Relaxed structures: amorphous SiO2/HfO2 with an oxide layer of 75% Ca and 25% Ge

Each slab has the added oxide between SiO2 below and HfO2 above. Learned potentials melted, quenched and relaxed it. DFT then relaxed only its middle, for up to 12 steps.

A slab (Ca6Ge2Hf24O106Si24), relaxed in r2SCAN:
162
Lattice="10.5 0 0 0 10.5 0 0 0 28" pbc="T T F"
O 3.771 7.743 5.055
O 9.585 5.311 5.159
O 9.933 0.17 5.333
O 9.465 2.635 5.281
O 1.26 6.575 5.332
O 5.697 9.625 5.336
O 1.648 9.165 5.433
O 7.476 1.032 5.696
O 9.752 8.157 5.712
O 6.062 6.858 5.826
Si 2.315 7.725 5.751
Si 5.131 8.196 5.842
Si 10.224 6.617 5.897
Si 9.016 1.282 6.049
O 4.958 1.707 6.032
Si 0.182 9.459 6.049
Si 9.757 3.975 6.087
Si 6.038 0.501 6.159
O 5.662 4.224 6.401
O 0.708 3.971 6.804
Si 4.71 3.021 6.97
O 3.136 3.356 6.998
Si 5.891 5.716 7
O 8.655 4.036 7.275
O 2.402 7.455 7.361
O 4.741 8.423 7.413
O 9.818 6.382 7.468
O 0.458 9.829 7.625
O 6.136 0.165 7.718
O 9.345 1.273 7.67
Si 1.774 3.389 7.869
O 4.539 5.926 7.892
O 7.151 5.95 7.989
Si 8.667 5.42 8.109
Si 3.788 7.325 8.168
O 1.317 1.88 8.3
Si 0.189 0.711 8.459
O 5.104 2.772 8.515
Si 6.168 1.446 8.96
O 1.849 4.258 9.239
O 7.528 2.299 9.42
O 8.609 4.914 9.626
O 3.65 7.293 9.768
O 10.425 0.343 9.965
Ca 4.115 4.879 10.136
O 5.657 0.554 10.196
Si 8.493 3.398 10.237
O 10.116 3.046 10.27
O 0.303 8.261 10.409
Si 0.841 4.068 10.585
O 0.274 5.532 10.903
Si 0.332 9.759 11.087
O 5.414 3.734 11.297
Si 0.112 7.049 11.503
O 1.935 3.464 11.614
Si 6.048 0.214 11.758
O 8.004 3.587 11.751
O 7.057 9.41 11.768
O 1.684 10.083 11.848
Ca 3.203 8.401 11.935
O 9.038 7.332 12.027
O 9.608 9.864 12.195
Si 6.492 3.179 12.337
O 6.672 1.537 12.387
Si 8.397 8.801 12.505
O 4.643 10.402 12.544
O 1.291 7.167 12.561
Si 2.351 3.201 13.201
O 3.722 2.322 13.397
O 6.355 3.76 13.813
O 1.132 2.368 13.901
O 2.597 4.582 13.916
O 4.319 8.222 13.88
Ca 0.838 0.017 13.981
Ge 4.238 0.729 14.11
O 8.04 8.673 14.069
Ca 0.919 6.244 14.584
Ca 7.907 5.05 14.686
O 0.121 8.664 14.717
O 9.969 4.127 14.911
O 2.823 0.382 15.075
O 5.651 0.928 15.087
Ca 4.509 4.054 15.069
O 9.731 1.341 15.207
Si 0.115 2.707 15.172
Ge 4.422 7.27 15.257
Si 9.16 8.416 15.264
O 5.77 6.096 15.371
O 9.22 6.772 15.509
O 2.861 6.535 15.599
O 8.693 9.411 16.519
O 0.875 2.454 16.692
O 4.246 2.37 16.953
O 7.724 4.734 16.985
O 4.628 7.671 17.03
Hf 5.858 1.024 17.115
O 0.823 5.019 17.128
O 0.854 10.324 17.102
Hf 9.546 0.764 17.207
O 7.752 1.839 17.159
O 4.269 10.272 17.174
Hf 2.592 0.83 17.262
O 4.251 5.021 17.263
O 0.781 7.457 17.287
O 7.746 7.212 17.431
Hf 6.098 6.059 17.535
Hf 9.558 6.136 17.507
Hf 2.465 6.137 17.565
O 6.317 9.932 18.415
Hf 7.788 3.389 18.566
Hf 0.79 3.527 18.586
Hf 4.266 3.539 18.67
Hf 7.888 8.727 18.671
Hf 0.814 8.892 18.662
Hf 4.397 8.876 18.658
O 9.497 4.588 18.85
O 2.486 2.107 18.941
O 9.673 2.084 18.912
O 6.099 4.592 18.941
O 2.578 9.934 18.856
O 9.51 9.946 18.864
O 5.929 2.1 18.999
O 2.491 4.631 18.998
O 2.709 7.443 19.08
O 9.593 7.378 19.145
O 5.96 7.417 19.16
O 0.803 3.264 20.743
O 4.309 3.263 20.737
O 7.808 3.264 20.74
O 0.808 8.515 20.753
O 4.31 8.515 20.753
O 7.812 8.518 20.754
O 0.808 0.737 20.941
O 4.308 0.736 20.94
O 7.808 0.737 20.948
O 0.81 5.989 20.941
O 4.309 5.989 20.936
O 7.809 5.991 20.942
Hf 2.558 1.853 21.223
Hf 6.058 1.852 21.225
Hf 9.557 1.855 21.229
Hf 2.56 7.106 21.234
Hf 6.059 7.107 21.233
Hf 9.559 7.107 21.235
Hf 0.808 4.517 22.327
Hf 4.308 4.516 22.322
Hf 7.806 4.516 22.325
Hf 0.808 9.771 22.336
Hf 4.308 9.77 22.337
Hf 7.808 9.768 22.34
O 2.559 3.224 22.692
O 6.057 3.222 22.694
O 9.555 3.224 22.7
O 2.558 8.477 22.707
O 6.06 8.474 22.709
O 9.561 8.476 22.71
O 2.558 0.42 22.758
O 6.055 0.417 22.761
O 9.559 0.419 22.762
O 2.56 5.665 22.755
O 6.056 5.663 22.754
O 9.558 5.664 22.755

A slab (Ca6Ge2Hf24O106Si24), relaxed in r2SCAN:
162
Lattice="10.5 0 0 0 10.5 0 0 0 29" pbc="T T F"
O 0.125 0.099 5.333
O 0.422 7.996 5.39
O 2.744 9.601 5.539
O 8.546 9.056 5.636
O 8.246 1.367 5.757
Si 1.164 9.407 5.798
O 7.656 3.997 5.941
O 8.871 6.288 5.9
Si 9.131 0.048 6.039
Si 9.46 7.758 6.12
O 4.395 0.877 6.489
O 6.388 6.367 6.476
O 4.925 8.612 6.554
Si 7.792 2.586 6.747
Si 7.702 5.45 6.676
Si 3.871 9.848 6.724
O 3.899 6.18 7.197
Si 5.206 7.167 7.237
O 3.931 3.467 7.301
O 6.352 2.299 7.4
O 1.158 9.436 7.41
Si 4.771 2.083 7.532
O 9.299 10.493 7.669
O 9.624 7.905 7.756
O 8.867 2.793 7.958
Si 3.706 4.853 8.132
Si 10.282 9.322 8.216
O 7.91 5.144 8.281
O 3.472 9.816 8.312
O 2.251 5.004 8.831
O 5.641 7.363 8.802
O 4.45 1.598 9.046
Si 8.786 3.986 9.069
O 4.791 4.985 9.373
O 10.264 4.357 9.532
Si 4.096 0.13 9.576
O 10.431 9.341 9.802
O 5.626 10.1 9.918
Si 1.304 4.42 10.019
Si 5.09 6.458 10.066
O 7.898 3.409 10.249
O 1.839 2.952 10.545
O 2.94 0.43 10.697
O 3.718 6.899 10.843
O 1.354 5.581 11.134
O 8.314 10.171 11.114
O 6.277 6.403 11.183
Si 9.983 10.013 11.204
Si 6.668 10.385 11.164
O 0.308 0.931 11.278
Si 1.839 1.501 11.378
O 6.503 1.5 11.503
Si 7.363 2.853 11.625
Si 2.625 6.25 11.922
O 6.265 3.971 12.131
O 5.845 9.523 12.232
O 0.063 9.108 12.404
Si 6.651 5.564 12.501
Ca 4.274 3.035 12.579
O 8.537 2.814 12.726
O 3.263 5.062 12.776
O 8.264 5.441 12.773
O 2.403 1.798 12.861
O 2.001 7.407 12.891
Si 0.893 8.371 13.62
Si 8.714 4.135 13.68
O 5.89 5.898 13.877
Ge 5.821 9.569 13.976
O 7.577 9.27 14.057
O 5.378 0.877 14.312
O 10.139 4.152 14.371
Ca 2.011 4.045 14.546
O 10.324 7.728 14.634
O 4.468 8.787 14.584
O 4.55 3.611 14.715
O 10.064 0.079 14.769
O 1.755 9.231 14.774
O 7.645 4.06 14.932
Ca 3.028 0.608 15.012
Si 8.544 10.146 15.006
O 7.864 1.154 15.118
Ge 5.927 4.532 15.167
Ca 3.787 6.927 15.501
Si 6.307 1.108 15.664
Ca 9.862 2.2 15.913
O 1.639 2.272 15.861
O 1.793 5.77 15.881
Ca 9.912 5.972 15.896
Hf 0.345 9.212 16.333
O 6.226 10.138 16.335
O 8.765 9.27 16.383
O 6.108 2.371 16.602
O 5.826 5.552 16.561
O 0.548 0.375 17.473
O 0.065 4.264 17.494
O 0.4 7.536 17.495
O 3.352 0.888 17.613
O 3.221 7.169 17.682
Hf 1.839 2.17 17.841
O 8.432 0.775 17.922
O 2.839 4.016 17.908
Hf 1.696 5.791 17.903
O 8.331 7.33 17.862
Hf 7.28 9.313 17.956
O 7.881 4.054 18.052
Hf 6.945 5.931 18.295
O 5.896 7.889 18.411
Hf 7.024 2.158 18.464
O 6.085 0.241 18.882
O 0.284 2.306 19.252
Hf 9.586 4.097 19.321
Hf 9.822 0.483 19.416
Hf 4.222 0.637 19.396
O 5.378 2.592 19.442
Hf 4.179 7.465 19.368
Hf 9.745 7.58 19.417
Hf 4.051 4.071 19.514
O 5.376 5.6 19.45
O 0.278 5.817 19.502
O 0.281 9.265 19.62
O 3.436 9.309 19.831
O 8.265 9.283 19.781
O 2.912 2.254 19.889
O 2.891 5.831 19.89
O 8.242 5.804 19.93
O 8.34 2.346 19.982
O 4.189 0.557 21.553
O 9.441 0.558 21.564
O 4.189 4.064 21.558
O 9.441 4.06 21.566
O 4.189 7.556 21.555
O 9.442 7.555 21.564
O 1.66 4.06 21.745
O 1.662 0.556 21.751
O 6.914 0.558 21.754
O 6.915 4.059 21.755
O 1.659 7.554 21.751
O 6.913 7.558 21.757
Hf 2.779 2.309 22.032
Hf 8.031 2.308 22.045
Hf 2.78 5.808 22.037
Hf 8.031 5.81 22.049
Hf 2.777 9.306 22.035
Hf 8.029 9.308 22.047
Hf 0.197 0.556 23.145
Hf 5.44 0.556 23.139
Hf 0.197 4.057 23.146
Hf 5.443 4.058 23.142
Hf 0.195 7.555 23.149
Hf 5.439 7.557 23.143
O 4.147 2.309 23.507
O 9.401 2.308 23.519
O 4.145 5.816 23.516
O 9.399 5.813 23.525
O 4.146 9.309 23.508
O 9.402 9.309 23.518
O 1.344 2.31 23.562
O 6.588 2.308 23.566
O 1.343 5.803 23.569
O 6.587 5.806 23.57
O 1.345 9.304 23.568
O 6.588 9.308 23.57

A slab (Ca6Ge2Hf24O106Si24), relaxed in r2SCAN:
162
Lattice="10.5 0 0 0 10.5 0 0 0 29" pbc="T T F"
O 7.008 1.477 5.426
O 7.602 4.289 5.459
O 7.91 9.407 5.511
O 3.692 1.853 5.626
O 3.615 4.779 5.727
O 8.846 6.849 5.684
O 2.352 7.379 5.802
O 5.194 10.15 5.83
O 0.074 8.82 6.035
O 2.514 9.981 6.128
Si 6.789 10.482 6.07
Si 7.038 2.917 6.196
Si 9.007 8.393 6.237
Si 7.943 5.652 6.331
Si 3.836 0.393 6.38
Si 3.943 3.288 6.381
Si 2.973 6.073 6.549
Si 1.629 8.667 6.522
O 6.534 6.389 6.644
O 5.534 3.272 6.737
O 1.665 5.462 7.3
O 8.116 2.613 7.362
O 2.869 3.189 7.61
O 4.109 6.675 7.555
O 8.678 5.124 7.695
O 6.96 10.434 7.691
O 8.649 8.45 7.835
O 0.127 3.354 7.914
O 3.984 0.674 7.986
Si 5.672 6.67 7.975
Si 1.584 4.051 8.078
O 1.655 8.47 8.149
Si 9.042 3.619 8.21
Si 7.398 9.168 8.611
O 6.181 8.06 8.671
O 5.913 5.393 8.943
Si 3.965 0.517 9.591
O 8.917 3.07 9.709
O 1.572 4.301 9.705
Si 1.821 8.873 9.675
O 2.51 10.33 9.847
O 10.275 6.345 9.984
O 5.3 10.315 10.139
O 7.681 9.514 10.165
O 2.814 7.821 10.322
O 3.705 1.824 10.498
O 4.169 5.612 10.529
O 0.431 9.12 10.488
Si 5.82 5.077 10.618
O 7.681 5.066 10.745
Si 0.678 5.308 10.716
O 5.499 3.509 10.941
Ca 1.368 2.293 10.991
Ca 8.697 7.472 10.987
Si 8.664 3.853 11.101
Si 3.16 6.567 11.274
Si 6.179 9.782 11.415
O 10.223 4.24 11.57
Si 4.201 2.894 11.7
O 6.337 8.161 11.665
O 1.731 5.976 11.762
O 10.186 0.656 12.031
O 2.771 3.488 12.047
Si 0.317 9.603 12.048
O 8.182 2.755 12.169
O 6.001 5.717 12.192
O 7.128 0.186 12.419
O 4.673 9.858 12.537
O 3.909 7.185 12.573
Si 5.536 7.148 12.67
O 1.834 9.761 12.704
Ge 8.566 1.162 12.755
O 9.931 8.529 12.802
O 4.731 2.318 13.148
Si 3.343 9.818 13.421
O 5.944 7.558 14.165
O 3.21 0.628 14.385
O 8.829 1.236 14.439
Si 3.895 2.147 14.56
O 3.209 8.616 14.567
Ca 0.64 8.017 14.765
O 2.539 2.934 14.915
Ca 0.901 1.212 15.223
Ge 4.686 7.957 15.319
Ca 6.888 0.762 15.534
O 5.02 2.254 15.727
Ca 2.281 4.91 15.759
O 0.37 6.124 15.823
O 0.091 9.803 15.823
O 4.257 6.395 15.96
O 5.474 9.277 16.153
O 0.924 1.197 17.567
O 0.945 4.26 17.618
O 3.548 4.373 17.648
O 1.054 7.992 17.61
O 8.996 7.954 17.634
O 6.19 0.957 17.663
O 8.887 1.036 17.669
O 6.069 4.418 17.653
O 8.927 4.426 17.745
Hf 10.326 6.198 17.703
O 3.637 0.939 17.75
Hf 10.307 9.708 17.756
Hf 4.968 2.673 17.904
Hf 4.78 6.013 17.933
O 3.925 7.997 17.937
Hf 4.865 9.844 18.057
Hf 10.169 2.733 18.19
O 6.479 6.494 18.931
Hf 7.525 4.519 19.147
Hf 7.582 0.933 19.209
Hf 2.265 1.004 19.239
Hf 2.308 7.988 19.208
O 6.483 9.516 19.193
Hf 2.253 4.399 19.262
O 1.202 6.18 19.286
Hf 7.845 7.957 19.28
O 1.193 9.769 19.318
O 6.434 2.699 19.382
O 1.089 2.704 19.646
O 3.687 2.719 19.636
O 8.887 2.692 19.732
O 3.703 6.081 19.67
O 8.927 6.193 19.7
O 8.981 9.745 19.661
O 3.663 9.78 19.743
O 7.769 0.948 21.361
O 2.519 0.966 21.362
O 7.769 4.449 21.356
O 2.52 4.459 21.355
O 2.519 7.968 21.359
O 7.769 7.952 21.36
O 5.049 0.957 21.555
O 10.299 0.959 21.558
O 5.048 4.456 21.551
O 10.299 4.456 21.557
O 5.048 7.96 21.553
O 10.297 7.961 21.559
Hf 3.933 2.707 21.84
Hf 9.184 2.706 21.843
Hf 3.937 6.208 21.837
Hf 9.187 6.205 21.842
Hf 3.932 9.709 21.844
Hf 9.182 9.708 21.846
Hf 1.269 0.961 22.949
Hf 6.518 0.951 22.946
Hf 1.274 4.459 22.944
Hf 6.521 4.451 22.941
Hf 1.271 7.962 22.946
Hf 6.52 7.952 22.944
O 2.567 2.715 23.317
O 7.814 2.7 23.314
O 2.57 6.211 23.31
O 7.818 6.196 23.314
O 2.565 9.713 23.319
O 7.813 9.697 23.32
O 0.124 2.711 23.373
O 5.372 2.705 23.368
O 0.129 6.211 23.368
O 5.376 6.205 23.365
O 0.122 9.713 23.375
O 5.371 9.704 23.372

A slab (Ca6Ge2Hf24O106Si24), relaxed in r2SCAN:
162
Lattice="10.5 0 0 0 10.5 0 0 0 29" pbc="T T F"
O 0.666 5.363 5.341
O 9.705 2.914 5.423
O 2.442 7.147 5.711
O 4.953 0.424 5.782
O 10.183 0.298 5.85
O 7.594 1.298 5.861
O 0.193 8.203 5.948
O 2.316 9.972 5.948
Si 9.18 1.547 6.2
Si 10.303 4.247 6.157
O 4.221 5.457 6.189
Si 0.956 6.766 6.165
O 5.508 2.968 6.317
O 4.506 8.368 6.41
Si 0.749 9.684 6.413
Si 6.073 1.426 6.464
O 6.653 5.391 6.455
Si 3.874 9.891 6.485
O 9.153 5.271 6.616
Si 3.725 6.947 6.647
Si 5.353 4.503 6.834
O 0.578 3.699 7.478
Si 7.882 5.614 7.46
O 9.308 1.839 7.798
O 0.909 6.389 7.764
O 6.154 0.969 8.03
O 0.769 9.697 8.047
O 3.804 10.355 8.049
O 7.91 7.113 8.111
O 3.369 6.848 8.243
O 5.13 4.514 8.455
Si 10.492 2.656 8.574
O 7.689 4.542 8.681
Si 2.011 6.292 8.949
Si 4.909 0.551 8.998
O 1.204 1.643 8.951
Si 1.006 0.079 9.386
Si 6.34 4.832 9.567
O 4.442 1.946 9.746
Si 8.211 7.019 9.73
O 9.898 3.453 9.822
O 1.46 4.983 9.793
O 9.565 6.167 10.094
O 8.298 8.528 10.229
O 6.887 6.224 10.287
O 2.156 7.276 10.268
O 4.867 10.034 10.306
O 2.257 10.196 10.279
O 10.203 10.375 10.317
Si 10.456 4.844 10.451
O 5.959 3.878 10.754
O 7.784 0.539 10.989
Si 8.867 9.824 11
Si 4.876 2.727 11.102
O 4.766 6.901 11.333
Si 3.509 10.044 11.278
Si 3.193 7.167 11.514
O 3.611 3.466 11.819
O 10.371 4.538 12.045
O 5.785 1.844 12.111
O 8.242 2.897 12.119
O 3.243 8.671 12.149
Si 7.362 1.551 12.196
O 3.543 0.619 12.453
O 2.723 5.956 12.521
O 9.065 9.39 12.555
Si 9.571 3.394 12.904
Si 3.655 4.675 12.97
Hf 5.888 6.912 13.027
O 6.435 8.959 13.069
O 5.157 5.079 13.303
O 7.82 6.421 13.293
O 10.466 2.181 13.408
Ca 2.138 1.959 13.514
O 7.579 0.77 13.617
Si 7.826 9.621 13.604
O 2.997 3.929 14.23
Ca 4.601 9.982 14.196
O 9.043 4.03 14.333
Ge 8.257 5.554 14.729
O 4.941 7.462 14.824
O 8.151 9.219 15.097
O 2.628 9.335 15.057
Ca 9.932 2.191 15.742
O 6.814 5.45 15.684
O 1.841 5.989 15.661
O 1.743 2.242 15.787
O 9.41 6.21 15.885
Hf 2.841 7.65 15.993
O 5.115 0.847 16.094
Hf 2.494 4.146 16.184
Ca 9.711 8.383 16.453
Hf 5.774 6.815 16.65
Ca 2.428 0.206 16.889
O 4.125 5.649 16.945
Ca 7.138 10.263 16.888
O 9.469 0.174 17.059
O 4.394 8.379 17.171
O 8.752 3.466 17.267
O 1.427 8.457 17.313
O 7.386 8.009 17.4
O 3.767 3.336 17.64
O 0.896 4.197 17.565
Hf 9.61 5.247 17.674
Hf 4.995 1.74 17.816
O 6.9 1.662 18.261
O 1.157 1.176 18.518
O 4.204 0.176 18.56
O 7.796 5.45 18.612
Ge 10.034 0.431 18.699
O 9.833 7.052 18.664
O 5.572 6.724 18.899
Hf 4.182 5.047 18.954
Hf 7.82 3.258 19.086
O 2.881 6.769 19.158
Hf 4.352 8.651 19.175
Hf 0.864 3.034 19.285
Hf 7.553 7.366 19.271
Hf 1.195 7.829 19.254
O 9.426 1.857 19.471
O 5.875 3.984 19.575
O 9.876 9.45 19.603
O 9.758 4.261 19.691
O 6.253 9.097 19.7
O 2.536 4.107 19.77
O 2.48 9.294 19.762
O 0.859 8.095 21.342
O 7.852 8.095 21.346
O 0.85 2.844 21.36
O 4.353 2.842 21.355
O 7.852 2.846 21.355
O 4.353 8.093 21.353
O 0.856 0.125 21.539
O 7.854 0.123 21.546
O 0.858 5.37 21.544
O 4.356 5.369 21.545
O 7.856 5.373 21.543
O 4.357 0.121 21.552
Hf 2.606 4.254 21.839
Hf 6.106 4.256 21.834
Hf 9.605 4.258 21.84
Hf 2.605 9.507 21.831
Hf 6.106 9.508 21.836
Hf 9.605 9.51 21.825
Hf 0.855 1.589 22.94
Hf 4.356 1.593 22.941
Hf 7.856 1.594 22.939
Hf 0.858 6.847 22.928
Hf 4.357 6.84 22.936
Hf 7.857 6.845 22.931
O 2.605 2.886 23.315
O 6.103 2.887 23.31
O 9.599 2.89 23.317
O 2.6 8.139 23.306
O 6.109 8.136 23.308
O 9.607 8.141 23.296
O 2.602 0.444 23.359
O 6.108 0.444 23.367
O 9.608 0.446 23.356
O 2.608 5.696 23.36
O 6.107 5.694 23.359
O 9.607 5.701 23.358

A slab (Ca6Ge2Hf24O106Si24), relaxed in r2SCAN:
162
Lattice="10.5 0 0 0 10.5 0 0 0 29" pbc="T T F"
O 9.567 7.525 5.226
O 6.724 8.22 5.204
O 1.742 6.793 5.681
O 4.538 7.1 5.725
Si 8.147 7.855 5.994
Si 5.357 8.448 6.143
Si 0.199 6.823 6.204
O 7.968 3.675 6.374
O 10.166 5.298 6.453
Si 3.17 6.574 6.454
O 4.016 9.436 6.484
O 6.979 1.038 6.666
O 5.403 3.307 6.654
O 3.407 5.007 6.705
O 7.877 6.436 6.838
O 8.493 9.266 6.776
Si 6.842 2.643 7.002
Si 8.683 5.002 7.059
O 6.141 8.973 7.5
Si 7.304 10.127 7.487
Si 4.506 4.257 7.621
O 0.11 7.643 7.606
O 3.148 7.397 7.858
Si 3.329 9.028 7.933
O 1.824 9.548 8.182
O 5.345 5.358 8.534
O 6.963 2.756 8.612
O 3.683 3.305 8.632
O 8.854 4.557 8.633
Si 0.592 8.653 8.77
O 7.638 0.006 9.014
O 4.172 9.455 9.249
O 9.391 1.949 9.259
Si 8.337 3.176 9.315
O 10.077 9.801 9.253
Si 9.038 0.402 9.755
Si 2.788 3.51 9.922
O 1.338 4.066 9.873
Si 5.161 5.807 10.131
O 0.966 7.776 10.067
O 4.364 7.156 10.399
Si 4.699 8.791 10.617
O 2.868 2.137 10.781
O 3.807 4.76 10.808
O 8.102 3.41 10.872
O 6.597 5.839 10.922
O 9.442 6.36 11.051
O 6.125 8.901 11.206
O 9.028 0.481 11.375
Ca 10.415 4.162 11.513
Si 0.367 7.209 11.463
O 3.628 9.26 11.787
O 1.411 5.934 11.857
Si 7.983 6.281 11.857
Si 2.837 5.225 12.235
O 0.643 1.769 12.318
Si 2.249 2.108 12.277
Si 7.628 3.471 12.453
Si 9.644 1.12 12.744
O 2.312 3.71 12.734
O 0.148 8.153 12.668
O 6.145 3.264 12.844
O 8.274 4.94 12.777
O 7.724 7.466 12.84
O 3.202 1.112 13.083
O 8.798 2.51 13.125
Ca 5.594 7.672 13.193
Si 3.576 10.026 13.194
O 3.71 5.994 13.275
O 5.035 9.907 13.969
O 9.503 0.295 14.076
O 2.494 9.236 14.072
Ca 9.23 8.491 14.325
Ca 5.288 3.526 14.863
O 5.614 6.193 15.058
O 1.694 1.309 15.347
O 6.125 1.49 15.369
Si 5.446 0.042 15.491
Ca 8.455 1.824 15.638
Ca 3.422 6.33 15.669
O 8.442 6.944 15.689
Hf 1.979 9.833 15.861
O 3.084 3.728 15.95
Ge 7.083 6.001 15.973
O 7.227 4.164 16.077
O 6.587 9.553 16.139
Si 1.87 2.64 16.192
O 0.37 3.322 16.347
O 0.141 9.116 16.277
O 4.005 10.423 16.273
O 2.884 8.215 16.805
O 2.288 2.232 17.735
O 4.148 5.724 17.707
O 8.795 2.728 17.827
O 6.712 6.043 17.756
O 8.82 0.211 17.851
Ge 10.459 3.824 18.029
O 5.395 3.223 18.145
O 9.223 5.121 18.094
Hf 7.065 9.584 18.116
O 1.786 10.213 18.1
O 5.412 0.326 18.241
Hf 7.271 4.063 18.196
O 1.537 4.817 18.208
Hf 10.338 9.303 18.212
Hf 3.478 3.895 18.251
Hf 3.811 9.305 18.291
O 5.611 8.291 18.638
O 8.511 8.265 18.745
O 0.383 7.59 19.08
Hf 5.193 6.455 19.269
O 0.218 2.611 19.372
Hf 1.901 1.242 19.535
Hf 8.858 1.457 19.534
O 3.382 7.688 19.499
Hf 1.86 6.338 19.59
Hf 9 6.488 19.557
Hf 5.403 1.671 19.657
O 3.535 2.532 19.833
O 7.212 2.667 19.807
O 0.037 0.079 19.974
O 7.226 0.09 20.002
O 3.621 5.146 20.035
O 7.129 5.432 19.993
O 3.543 10.49 20.02
O 0.09 5.366 20.188
O 1.855 1.214 21.691
O 5.367 1.216 21.688
O 8.86 1.221 21.688
O 1.864 6.464 21.683
O 5.359 6.466 21.685
O 8.859 6.469 21.682
O 1.861 3.934 21.879
O 5.36 3.937 21.875
O 8.86 3.942 21.883
O 1.858 9.187 21.88
O 5.359 9.188 21.884
O 8.859 9.192 21.879
Hf 0.111 5.053 22.166
Hf 3.61 5.053 22.166
Hf 7.109 5.055 22.165
Hf 0.109 10.306 22.172
Hf 3.609 10.301 22.171
Hf 7.109 10.307 22.173
Hf 1.859 2.467 23.273
Hf 5.361 2.469 23.27
Hf 8.86 2.469 23.274
Hf 1.858 7.714 23.269
Hf 5.359 7.716 23.272
Hf 8.858 7.719 23.267
O 0.107 1.173 23.649
O 3.612 1.172 23.64
O 7.114 1.174 23.648
O 0.112 6.423 23.637
O 3.61 6.42 23.641
O 7.108 6.423 23.64
O 0.111 3.616 23.697
O 3.611 3.614 23.696
O 7.107 3.617 23.695
O 0.107 8.864 23.696
O 3.606 8.863 23.699
O 7.11 8.865 23.697

A slab (Ca6Ge2Hf24O106Si24), relaxed in r2SCAN:
162
Lattice="10.5 0 0 0 10.5 0 0 0 29" pbc="T T F"
O 8.241 4.316 5.304
O 5.349 4.508 5.437
O 0.232 5.026 5.423
O 10.277 2.437 5.826
O 2.716 5.594 5.837
O 0.695 7.567 5.894
Si 9.689 3.949 6.01
Si 6.854 4.629 6.119
O 0.072 10.287 6.072
Si 1.188 6.043 6.241
O 8.18 1.117 6.266
O 2.595 9.152 6.253
Si 3.985 4.705 6.362
O 5.634 1.477 6.486
Si 9.772 1.103 6.624
O 3.477 3.138 6.601
O 6.851 6.189 6.629
Si 0.996 9.025 6.56
O 5.046 8.304 7.065
Si 7.044 1.832 7.181
Si 4.295 1.884 7.298
O 6.988 3.467 7.27
Si 3.743 9.258 7.402
O 3.729 0.395 7.615
O 9.613 4.097 7.637
O 4.532 5.652 7.613
Si 5.669 6.847 7.568
O 0.929 5.877 7.852
O 0.747 9.041 8.171
O 9.845 1.242 8.275
O 7.288 1.22 8.677
O 4.702 2.615 8.682
Si 10.188 5.199 8.675
O 3.22 8.6 8.795
O 8.946 6.193 8.96
O 6.398 7.083 8.993
Si 8.754 1.045 9.423
Si 1.725 8.674 9.45
O 0.296 4.419 9.917
Si 7.675 6.7 9.868
O 9.02 10.091 10.02
O 2.509 2.704 10.054
Si 4.134 2.427 10.204
O 1.486 7.274 10.253
O 9.021 2.14 10.638
O 1.578 9.79 10.622
Si 1.514 3.767 10.738
O 7.8 8.044 10.713
O 4.379 0.884 10.765
O 7.221 5.556 10.917
O 4.878 3.337 11.265
O 2.437 4.976 11.271
Si 8.281 9.443 11.328
Si 1.863 6.478 11.624
O 7.349 0.093 11.946
Si 9.958 2.148 12.028
Ca 6.858 2.42 12.043
O 0.755 3.103 11.987
Si 4.235 0.192 12.218
O 4.574 9.117 12.16
Si 1.32 10.139 12.186
O 0.098 0.691 12.301
O 3.2 6.976 12.367
Si 7.032 5.898 12.514
O 9.248 9.021 12.541
O 0.626 6.338 12.601
O 2.689 0.402 12.748
O 5.659 6.788 12.875
Ca 4.294 4.626 13.04
O 8.324 6.635 13.023
Si 4.4 7.797 13.061
O 8.968 2.481 13.214
O 6.68 4.47 13.16
O 1.16 8.986 13.284
O 5.165 0.756 13.401
Hf 9.993 7.557 13.711
Ca 8.407 0.217 14.029
O 4.388 2.916 14.448
O 3.96 8.031 14.62
Si 5.39 1.703 14.74
O 6.976 1.899 14.752
Ca 8.102 4.009 14.846
O 2.848 5.154 14.979
O 9.046 8.811 15.209
Ca 2.332 9.864 15.15
O 9.237 6.116 15.259
O 1.214 7.85 15.712
Ca 2.734 3.075 15.817
Hf 2.908 6.748 15.941
O 4.921 0.984 16.129
O 1.327 1.257 16.061
Ge 8.444 7.417 16.091
O 6.479 4.574 16.222
O 6.795 7.768 16.491
O 2.414 9.399 17.45
Ge 0.57 1.143 17.62
O 4.331 6.401 17.612
O 9.336 7.258 17.642
O 9.856 2.434 17.701
O 4.12 3.037 17.735
O 1.802 6.368 17.672
Hf 5.616 4.583 17.85
Hf 0.806 8.14 17.806
O 10.254 10.054 17.91
Hf 5.582 1.233 18.027
O 4.992 9.749 18.128
Hf 5.821 7.883 18.218
O 7.439 0.591 18.469
O 6.713 3.006 18.632
O 6.759 6.001 18.769
O 1.866 1.299 18.866
Hf 8.625 2.76 19.242
Hf 3.261 9.707 19.251
Hf 2.957 6.234 19.373
Hf 8.548 6.522 19.408
O 7.349 8.358 19.388
Hf 8.736 9.875 19.367
Hf 3.009 2.971 19.459
O 1.868 4.517 19.49
O 1.941 8.104 19.546
O 9.28 4.623 19.711
O 4.395 1.151 19.755
O 4.407 4.65 19.842
O 4.43 7.978 19.833
O 9.843 8.12 19.88
O 9.604 1.133 19.966
O 3.254 2.87 21.5
O 8.504 2.864 21.501
O 3.253 6.365 21.5
O 8.503 6.368 21.5
O 3.252 9.864 21.499
O 8.502 9.867 21.501
O 0.533 2.865 21.696
O 5.782 2.865 21.698
O 0.531 6.361 21.697
O 5.782 6.367 21.695
O 0.529 9.864 21.697
O 5.783 9.866 21.697
Hf 4.67 1.115 21.981
Hf 9.918 1.115 21.983
Hf 4.668 4.616 21.983
Hf 9.918 4.613 21.984
Hf 4.668 8.117 21.982
Hf 9.917 8.113 21.983
Hf 2.006 2.865 23.087
Hf 7.256 2.865 23.087
Hf 2.005 6.362 23.087
Hf 7.254 6.366 23.086
Hf 2.004 9.863 23.084
Hf 7.256 9.865 23.088
O 0.861 1.115 23.51
O 3.302 1.117 23.452
O 6.11 1.115 23.512
O 8.553 1.118 23.458
O 0.859 4.613 23.513
O 3.302 4.618 23.459
O 6.109 4.617 23.511
O 8.55 4.616 23.455
O 0.861 8.113 23.507
O 3.303 8.115 23.457
O 6.111 8.118 23.509
O 8.553 8.116 23.459
